Relaxed structures from a DFT study of Mg on Al's site at the threading screw (c-type) dislocation in AlN (P63mc)

They can include metastable forms and reference structures, such as a clean host or a free molecule. Learned potentials proposed many of the starting structures, and made any amorphous part.

The defect in the dipole's cell (Al335MgN336, net moment 1 μB), relaxed in r2SCAN:
672
Lattice="17.0646 -18.8737 2.4891 20.2065 18.8737 -2.4891 0 0 9.9566" pbc="T T T"
N 26.645 11.684 -1.411
N 15.857 14.318 -1.352
N 17.383 11.669 -1.342
N 20.462 11.692 -1.206
N 23.555 11.694 -1.232
N 18.913 14.405 -1.096
Al 14.232 9.89 -1.038
N 22.008 14.403 -1.042
Al 26.671 9.882 -0.867
Al 15.802 7.223 -0.833
Al 17.354 9.882 -0.774
Al 15.801 12.538 -0.84
N 20.446 17.106 -0.778
Al 18.902 7.19 -0.653
Al 25.115 7.192 -0.743
Al 20.454 9.887 -0.656
Al 23.561 9.888 -0.688
Al 25.12 12.579 -0.669
Al 17.348 4.505 -0.563
Al 22.008 7.189 -0.623
Al 18.9 12.581 -0.626
Al 22.009 12.583 -0.57
Al 20.454 4.496 -0.472
Al 23.57 4.491 -0.525
Al 17.334 15.254 -0.508
Al 20.452 15.274 -0.378
Al 18.902 1.809 -0.238
Al 22.013 1.805 -0.231
N 34.384 1.8 -0.196
N 4.914 4.506 -0.103
Al 1.806 0.882 0.107
Al 4.9 0.883 0.099
N 31.269 1.844 0.094
N 7.98 4.615 0.096
Al 14.116 -0.92 0.197
Al 35.972 0.875 0.172
N 9.335 2.076 0.175
N 32.849 4.524 0.25
Al 26.547 -0.94 0.254
Al 7.942 0.929 0.254
Al 32.81 0.854 0.311
N 9.598 7.206 0.394
Al 15.768 -3.577 0.494
Al 25.073 -3.602 0.5
Al 6.455 3.597 0.484
N 11.154 9.888 0.528
N 11.067 -4.499 0.605
N 29.78 -4.516 0.62
N 11.16 4.505 0.584
Al 29.649 -1.515 0.699
Al 11.065 1.502 0.673
N 29.727 4.501 0.705
Al 12.666 -3.525 0.827
Al 7.98 6.35 0.804
N 12.711 7.206 0.75
Al 26.597 -6.354 0.869
Al 28.067 -3.791 0.898
Al 31.332 3.535 0.939
Al 9.449 3.774 0.881
N 28.193 7.191 0.891
N 14.261 9.901 0.864
N 12.874 1.963 1.036
N 26.636 9.877 1.033
N 7.979 -4.484 1.062
N 31.457 -1.976 1.102
N 26.62 4.492 1.129
N 14.283 4.555 1.09
N 15.819 7.212 1.068
N 17.366 9.901 1.125
N 15.817 12.601 1.054
Al 11.133 -6.282 1.186
Al 29.737 -6.303 1.243
N 9.562 -1.735 1.229
N 28.19 1.762 1.25
Al 11.12 6.307 1.16
N 18.903 7.183 1.247
N 25.084 7.189 1.153
N 20.453 9.896 1.244
N 23.544 9.896 1.212
N 25.093 12.596 1.233
Al 9.574 -8.987 1.329
N 17.347 4.474 1.337
Al 29.786 6.284 1.298
N 21.996 7.184 1.278
Al 12.675 9.002 1.304
N 18.908 12.612 1.273
N 22 12.603 1.329
N 4.903 -4.475 1.354
N 20.443 4.473 1.43
N 23.542 4.476 1.378
Al 14.225 11.696 1.45
N 17.348 15.331 1.385
Al 9.566 -3.616 1.517
N 6.429 -1.774 1.535
Al 28.224 8.982 1.475
N 20.45 15.305 1.519
Al 8.018 -6.299 1.558
Al 31.324 -3.71 1.609
N 15.769 1.749 1.574
N 25.065 1.775 1.558
Al 28.21 3.626 1.579
Al 12.705 3.684 1.554
Al 14.238 6.347 1.567
Al 26.662 6.3 1.644
Al 15.788 9.01 1.61
N 3.35 -1.77 1.68
N 34.376 -1.756 1.67
N 18.879 1.769 1.663
N 21.983 1.77 1.67
Al 25.106 8.984 1.722
Al 17.339 11.693 1.738
Al 26.654 11.652 1.672
Al 15.733 14.41 1.708
Al 17.335 6.298 1.806
Al 18.894 8.99 1.794
Al 22.001 8.989 1.833
Al 23.555 11.683 1.846
Al 6.469 -3.609 1.923
Al 15.773 3.608 1.909
Al 20.445 6.292 1.908
Al 23.554 6.293 1.86
Al 20.446 11.688 1.87
N 17.299 -0.93 1.987
N 20.416 -0.924 1.973
N 23.508 -0.933 1.999
N 1.796 0.923 2.007
N 4.901 0.93 2.005
Al 25.107 3.607 1.958
Al 18.877 14.388 1.98
Al 22.001 14.378 2.035
Al 3.359 -3.601 2.084
N 14.093 -0.976 2.117
N 26.516 -0.941 2.113
N 7.947 0.943 2.119
N 35.947 0.924 2.066
Al 18.884 3.601 2.069
Al 21.995 3.599 2.083
Al 7.882 -0.884 2.23
Al 10.669 -0.711 2.208
Al 29.353 0.78 2.201
Al 14.137 0.948 2.184
Al 26.529 0.883 2.243
N 18.868 -14.377 2.346
N 18.869 -3.611 2.255
N 21.98 -3.615 2.267
Al 32.689 -1.067 2.295
Al 4.893 -0.911 2.345
Al 17.315 0.911 2.331
Al 23.524 0.907 2.345
N 32.743 0.883 2.291
Al 20.447 17.069 2.292
N 20.427 -6.297 2.434
N 15.751 -3.617 2.389
N 25.087 -3.627 2.407
Al 1.797 -0.911 2.391
N 29.479 -0.945 2.39
Al 35.945 -0.917 2.4
Al 20.428 0.909 2.36
N 10.977 1.005 2.437
N 6.473 3.622 2.39
N 15.748 -14.376 2.452
N 17.316 -11.688 2.526
N 20.425 -11.68 2.489
N 18.873 -8.99 2.522
N 21.979 -8.981 2.549
N 17.318 -6.298 2.493
N 23.54 -6.308 2.524
N 23.521 -11.648 2.603
N 15.768 -8.998 2.64
N 14.206 -11.67 2.711
N 25.097 -8.999 2.725
N 14.209 -6.337 2.696
N 12.637 -3.679 2.732
Al 15.74 -1.766 2.726
Al 18.865 -1.781 2.659
Al 21.965 -1.785 2.671
Al 3.352 1.781 2.687
N 9.554 3.7 2.741
N 8.025 6.329 2.704
N 26.641 -6.332 2.769
N 28.165 -3.698 2.755
Al 25.028 -1.793 2.786
Al 34.394 1.747 2.839
Al 6.435 1.787 2.78
N 31.296 3.658 2.844
Al 17.321 -15.297 2.898
Al 20.423 -15.296 2.866
N 12.645 -8.989 2.897
Al 20.425 -4.479 2.907
Al 18.877 -12.597 3.043
N 11.083 -11.675 3.014
Al 17.327 -4.478 2.966
Al 23.524 -4.489 2.984
Al 28.032 -1.845 2.993
Al 9.493 1.855 3.048
Al 4.907 4.486 2.973
Al 14.217 -15.301 3.079
Al 21.97 -12.587 3.083
Al 20.426 -9.888 3.109
Al 18.88 -7.184 3.071
Al 21.973 -7.179 3.092
N 11.085 -6.3 3.087
N 29.77 -6.291 3.144
N 11.161 6.283 3.06
Al 15.776 -12.596 3.153
Al 17.334 -9.898 3.152
Al 23.513 -9.871 3.219
N 9.536 -8.988 3.228
Al 15.791 -7.202 3.198
Al 14.242 -4.536 3.178
Al 7.977 4.526 3.227
N 29.741 6.295 3.2
N 12.713 8.98 3.204
Al 14.233 -9.885 3.338
Al 25.067 -7.201 3.265
Al 26.599 -4.525 3.258
Al 12.725 -1.956 3.317
Al 32.895 4.528 3.288
N 14.269 11.688 3.348
Al 12.679 -12.577 3.404
N 9.424 -3.723 3.387
Al 31.377 1.936 3.45
N 28.194 8.988 3.376
Al 26.633 -9.877 3.464
Al 12.681 -7.199 3.485
N 7.958 -6.329 3.459
N 31.303 -3.578 3.457
N 12.673 3.528 3.451
N 28.086 3.706 3.458
N 14.252 6.277 3.461
N 26.614 6.325 3.545
Al 9.568 7.198 3.466
N 15.811 8.983 3.508
Al 11.125 -9.892 3.636
Al 28.184 -7.189 3.564
N 25.084 8.993 3.622
Al 11.128 9.899 3.608
N 17.37 11.688 3.634
N 26.637 11.67 3.573
N 15.843 14.407 3.602
Al 11.102 -4.511 3.671
Al 29.725 -4.496 3.721
Al 11.076 4.502 3.681
N 17.35 6.271 3.705
N 18.908 8.978 3.693
N 21.999 8.984 3.735
N 23.551 11.698 3.747
Al 9.568 -7.207 3.845
N 6.429 -3.576 3.833
N 10.963 -1.37 3.802
N 15.788 3.565 3.799
Al 29.754 4.503 3.769
N 20.447 6.274 3.808
N 23.538 6.277 3.762
Al 12.666 7.198 3.839
N 20.459 11.692 3.772
N 29.627 1.319 3.877
N 25.076 3.573 3.868
Al 14.229 9.896 3.941
N 18.917 14.401 3.881
N 22.013 14.404 3.936
N 3.34 -3.572 3.984
N 18.888 3.573 3.967
N 21.985 3.571 3.983
Al 28.219 7.2 3.96
N 7.902 -0.867 4.076
N 14.129 0.868 4.098
N 26.553 0.858 4.098
Al 14.201 4.492 4.144
Al 15.778 7.197 4.144
Al 26.663 9.876 4.115
Al 15.791 12.592 4.108
Al 7.968 -4.594 4.179
Al 9.287 -2.054 4.209
N 4.88 -0.877 4.245
N 17.311 0.877 4.223
N 23.519 0.873 4.245
Al 26.616 4.58 4.238
Al 25.093 7.214 4.236
Al 17.34 9.889 4.198
N 20.479 17.107 4.194
Mg 30.542 -1.613 4.264
N 1.795 -0.878 4.289
N 35.961 -0.865 4.291
N 32.796 -0.736 4.257
N 20.427 0.879 4.259
Al 12.465 1.77 4.254
Al 27.945 2.024 4.262
Al 18.887 7.189 4.323
Al 20.447 9.887 4.321
Al 23.553 9.895 4.291
Al 25.119 12.581 4.309
Al 4.901 -4.503 4.432
Al 17.316 4.496 4.412
Al 21.996 7.193 4.356
Al 18.898 12.581 4.351
Al 22.007 12.585 4.408
Al 20.435 4.497 4.506
Al 23.542 4.499 4.456
Al 17.354 15.269 4.46
N 15.807 -1.823 4.621
N 18.894 -1.811 4.558
N 22.008 -1.812 4.572
N 3.379 1.809 4.587
Al 15.711 1.805 4.594
Al 20.462 15.274 4.595
Al 6.432 -1.808 4.672
N 25.149 -1.814 4.689
Al 34.379 -1.785 4.689
N 6.516 1.809 4.681
Al 18.864 1.807 4.733
Al 25.071 1.8 4.685
N 34.448 1.84 4.735
N 17.311 -15.266 4.797
N 20.426 -15.263 4.766
N 20.442 -4.499 4.807
Al 3.348 -1.808 4.763
Al 21.98 1.805 4.752
N 18.876 -12.58 4.943
N 17.332 -4.506 4.865
N 23.565 -4.504 4.888
N 28.34 -1.857 4.87
N 9.696 1.858 4.905
N 4.938 4.498 4.875
N 14.19 -15.277 4.974
N 21.986 -12.571 4.984
N 20.435 -9.884 5.01
N 18.884 -7.195 4.971
N 21.995 -7.188 4.993
N 15.76 -12.581 5.053
N 17.329 -9.898 5.052
N 23.543 -9.875 5.118
N 15.789 -7.227 5.097
N 14.267 -4.613 5.074
N 12.914 -2.073 5.149
Al 17.35 -0.881 5.059
Al 20.447 -0.884 5.051
Al 23.563 -0.885 5.087
Al 1.822 0.884 5.085
Al 4.936 0.881 5.088
Al 35.998 0.889 5.141
N 8.057 4.516 5.117
Al 17.311 -17.096 5.204
N 14.212 -9.878 5.237
N 25.111 -7.201 5.162
N 26.689 -4.515 5.151
Al 14.308 -0.925 5.224
Al 26.767 -0.931 5.188
Al 8.128 0.923 5.183
N 32.911 4.617 5.186
N 12.654 -12.544 5.296
Al 18.891 -3.578 5.334
Al 21.995 -3.581 5.344
N 31.538 2.085 5.284
Al 18.874 -14.396 5.423
N 26.671 -9.884 5.363
N 12.65 -7.205 5.387
Al 32.95 0.962 5.379
N 9.611 7.194 5.363
Al 15.77 -14.402 5.526
N 11.093 -9.889 5.537
N 28.242 -7.192 5.463
Al 20.436 -6.277 5.513
Al 15.794 -3.594 5.455
Al 25.103 -3.585 5.495
Al 6.479 3.58 5.478
N 11.158 9.882 5.507
Al 17.333 -11.699 5.604
Al 20.427 -11.688 5.567
Al 18.884 -8.986 5.6
Al 21.978 -8.976 5.63
Al 17.342 -6.285 5.567
Al 23.539 -6.28 5.606
N 11.09 -4.502 5.57
N 29.828 -4.467 5.63
N 11.18 4.502 5.575
Al 23.515 -11.669 5.691
Al 15.798 -9.001 5.72
N 9.54 -7.2 5.746
Al 11.186 -1.496 5.652
N 29.732 4.504 5.675
N 12.707 7.192 5.736
Al 14.238 -11.675 5.784
Al 25.083 -8.985 5.804
Al 14.27 -6.346 5.789
Al 26.644 -6.291 5.841
Al 28.21 -3.526 5.825
Al 29.817 1.519 5.769
Al 9.581 3.53 5.802
Al 8.02 6.295 5.775
N 14.263 9.883 5.84
Al 12.801 -3.769 5.861
N 28.188 7.208 5.861
Al 12.681 -8.994 5.975
N 9.376 -1.959 6.021
Al 31.444 3.783 5.986
N 14.27 4.487 6.027
N 15.813 7.189 6.04
N 26.645 9.901 6.015
N 15.849 12.543 6.009
Al 11.127 -11.681 6.099
N 7.968 -4.55 6.083
N 28.008 1.955 6.082
N 26.607 4.552 6.143
Al 11.117 6.287 6.15
N 25.08 7.211 6.137
N 17.372 9.875 6.097
Al 11.131 -6.3 6.151
Al 29.748 -6.259 6.23
N 12.685 1.74 6.194
N 18.906 7.177 6.224
N 20.457 9.891 6.223
N 23.546 9.904 6.191
N 25.106 12.608 6.208
Al 9.576 -8.992 6.305
N 4.903 -4.47 6.332
N 17.347 4.476 6.315
Al 29.777 6.307 6.267
N 21.998 7.184 6.257
Al 12.677 8.989 6.282
N 18.921 12.596 6.253
N 22.009 12.603 6.308
N 31.452 -1.623 6.361
N 20.448 4.471 6.407
N 23.544 4.472 6.357
Al 14.24 11.673 6.419
N 17.39 15.301 6.368
Al 9.546 -3.678 6.542
Al 31.349 -3.54 6.521
N 15.818 1.776 6.498
Al 12.683 3.621 6.483
Al 14.232 6.302 6.52
Al 28.229 8.998 6.454
N 20.474 15.302 6.494
Al 8.012 -6.34 6.561
N 34.483 -1.763 6.585
N 6.481 -1.746 6.568
N 25.109 1.745 6.583
N 18.897 1.771 6.635
Al 28.18 3.681 6.615
Al 26.657 6.341 6.643
Al 15.789 8.99 6.582
Al 26.678 11.687 6.65
N 3.372 -1.766 6.664
N 22.002 1.766 6.653
Al 25.11 9.003 6.704
Al 17.362 11.655 6.714
Al 15.848 14.28 6.711
Al 17.337 6.296 6.783
Al 23.557 6.293 6.838
Al 18.901 8.979 6.771
Al 22.007 8.988 6.812
Al 20.459 11.681 6.849
Al 23.567 11.69 6.824
Al 6.477 -3.604 6.902
Al 15.779 3.612 6.886
Al 25.113 3.601 6.936
Al 20.449 6.29 6.886
N 17.347 -0.929 6.964
N 20.451 -0.925 6.951
N 23.572 -0.934 6.981
N 1.825 0.925 6.985
N 4.946 0.931 6.983
N 35.993 0.933 7.046
Al 18.89 3.602 7.043
Al 18.915 14.37 6.959
Al 22.021 14.377 7.013
N 17.33 -17.06 7.104
Al 3.366 -3.599 7.066
N 26.786 -0.988 7.107
N 14.303 -0.938 7.088
N 8.153 0.977 7.104
Al 22.001 3.597 7.064
N 18.887 -3.611 7.234
N 22 -3.616 7.243
Al 8.114 -0.944 7.174
Al 11.574 0.725 7.176
Al 14.364 0.889 7.196
Al 26.725 0.926 7.195
N 32.944 0.964 7.236
N 18.882 -14.376 7.324
Al 4.935 -0.909 7.327
Al 33.035 -0.878 7.303
Al 30.334 -0.605 7.341
Al 17.354 0.913 7.304
Al 20.448 0.909 7.339
Al 23.559 0.905 7.33
Al 20.482 17.061 7.279
N 15.771 -14.361 7.426
N 20.437 -6.299 7.413
N 15.776 -3.619 7.361
N 25.118 -3.627 7.389
N 11.277 -0.992 7.41
Al 1.825 -0.909 7.37
Al 36.011 -0.91 7.381
N 6.494 3.618 7.374
N 17.327 -11.682 7.504
N 20.437 -11.684 7.468
N 18.881 -8.99 7.5
N 21.99 -8.988 7.529
N 17.329 -6.3 7.468
N 23.551 -6.304 7.505
N 23.546 -11.678 7.586
N 15.778 -8.988 7.62
Al 18.896 -1.781 7.64
Al 22.001 -1.786 7.645
N 29.892 1.089 7.583
N 14.228 -11.64 7.683
N 25.104 -9.005 7.7
N 14.225 -6.323 7.689
N 26.661 -6.341 7.73
N 12.696 -3.693 7.72
N 28.236 -3.682 7.731
Al 15.814 -1.783 7.747
Al 25.13 -1.778 7.72
Al 3.381 1.782 7.661
Al 6.507 1.769 7.715
N 9.61 3.682 7.708
N 8.037 6.336 7.667
Al 20.438 -15.296 7.843
N 31.348 3.72 7.85
Al 17.335 -15.292 7.875
N 12.648 -8.979 7.875
Al 17.342 -4.482 7.94
Al 20.439 -4.48 7.885
Al 34.471 1.797 7.857
Al 14.241 -15.267 8.045
Al 18.886 -12.596 8.021
N 11.091 -11.662 8.002
Al 18.888 -7.185 8.049
Al 23.541 -4.483 7.967
Al 12.756 -1.847 8.021
Al 4.92 4.478 7.954
Al 15.788 -12.582 8.128
Al 21.983 -12.596 8.064
Al 17.341 -9.893 8.131
Al 20.433 -9.89 8.088
Al 21.983 -7.183 8.07
N 11.09 -6.275 8.052
N 29.786 -6.304 8.129
N 11.164 6.301 8.051
Al 23.527 -9.889 8.194
N 9.54 -8.968 8.206
Al 15.803 -7.195 8.185
Al 25.079 -7.204 8.234
Al 14.272 -4.519 8.206
Al 26.632 -4.536 8.192
Al 31.422 1.891 8.184
Al 8.005 4.538 8.156
N 29.741 6.291 8.167
N 12.714 8.985 8.182
Al 14.244 -9.866 8.318
Al 28.162 -1.955 8.301
Al 9.52 1.96 8.297
Al 32.932 4.54 8.319
N 14.271 11.673 8.321
Al 12.714 -12.521 8.388
Al 26.637 -9.888 8.439
N 31.457 -3.719 8.405
N 9.577 -3.52 8.44
N 12.825 3.726 8.353
N 14.293 6.33 8.421
Al 9.568 7.198 8.449
N 28.197 8.983 8.354
Al 12.684 -7.187 8.458
Al 28.191 -7.195 8.542
N 7.998 -6.27 8.456
N 28.217 3.545 8.51
N 26.648 6.28 8.538
N 15.824 8.995 8.483
Al 11.127 -9.876 8.617
Al 11.147 4.514 8.64
N 25.096 8.983 8.602
Al 11.122 9.884 8.586
Al 11.174 -4.493 8.668
Al 29.782 -4.511 8.679
N 17.364 6.279 8.686
N 23.551 6.27 8.737
N 18.918 8.974 8.673
N 22.006 8.981 8.713
Al 9.586 -7.186 8.836
N 6.461 -3.561 8.793
N 29.909 -1.377 8.834
N 11.284 1.377 8.776
N 15.82 3.578 8.796
N 25.104 3.562 8.829
Al 29.813 4.511 8.769
N 20.458 6.272 8.786
Al 12.682 7.208 8.806
N 18.909 3.573 8.943
Al 28.231 7.194 8.95
N 3.362 -3.571 8.964
N 14.343 0.87 9.043
N 22.004 3.571 8.963
Al 8.05 -4.485 9.136
N 8.121 -0.864 9.089
N 26.738 0.855 9.107
Al 14.282 4.597 9.143
Al 31.591 -2.065 9.247
Al 9.786 -1.764 9.248
N 4.938 -0.875 9.22
N 32.986 -0.874 9.156
N 17.367 0.878 9.204
N 20.455 0.879 9.238
N 23.567 0.874 9.223
Al 12.96 2.058 9.18
Al 26.683 4.493 9.201
N 1.823 -0.88 9.269
N 36.004 -0.881 9.283
Al 28.389 1.77 9.254
Al 4.934 -4.492 9.407
N 18.863 -1.809 9.541
N 21.972 -1.815 9.543
Al 6.54 -1.801 9.588
N 15.727 -1.807 9.648
N 25.05 -1.834 9.611
N 3.353 1.81 9.561
N 6.441 1.825 9.611
Al 15.816 1.811 9.635
Al 25.162 1.799 9.612
N 20.439 -15.263 9.743
Al 3.387 -1.807 9.735
Al 34.457 -1.822 9.723
N 17.327 -15.259 9.776
N 17.306 -4.497 9.843
N 20.425 -4.499 9.785
N 18.879 -12.576 9.922
N 18.872 -7.191 9.95
N 23.535 -4.513 9.866
N 12.544 -1.854 9.879
N 14.22 -15.245 9.952
N 15.768 -12.566 10.03
N 21.989 -12.578 9.964
N 17.323 -9.885 10.031
N 20.431 -9.885 9.988
N 21.982 -7.193 9.969
Al 17.31 -0.879 10.048
Al 20.423 -0.885 10.028
N 23.534 -9.885 10.091
N 15.764 -7.195 10.082
N 25.081 -7.236 10.133
N 26.594 -4.63 10.085
N 14.187 -4.513 10.096
N 27.93 -2.098 10.131
Al 23.514 -0.888 10.051
Al 17.342 -17.089 10.185
N 14.21 -9.868 10.217
N 12.67 -12.537 10.287
N 26.665 -9.89 10.341
Al 18.873 -3.577 10.311
Al 21.975 -3.582 10.322
Al 18.886 -14.393 10.401
N 12.636 -7.193 10.356
N 28.22 -7.212 10.446
Al 15.79 -14.382 10.506
Al 20.43 -11.689 10.545
N 11.092 -9.882 10.515
Al 17.33 -6.276 10.55
Al 20.426 -6.277 10.491
Al 17.336 -11.688 10.583
Al 18.881 -8.982 10.579
Al 21.973 -8.979 10.606
Al 23.525 -6.29 10.579
Al 23.518 -11.675 10.66
Al 15.789 -8.981 10.7
N 9.542 -7.191 10.733
Al 14.247 -11.663 10.771
Al 25.069 -9.005 10.78
Al 14.229 -6.291 10.761
Al 12.679 -8.981 10.953
Al 11.129 -11.676 11.073
N 17.306 -17.065 12.085
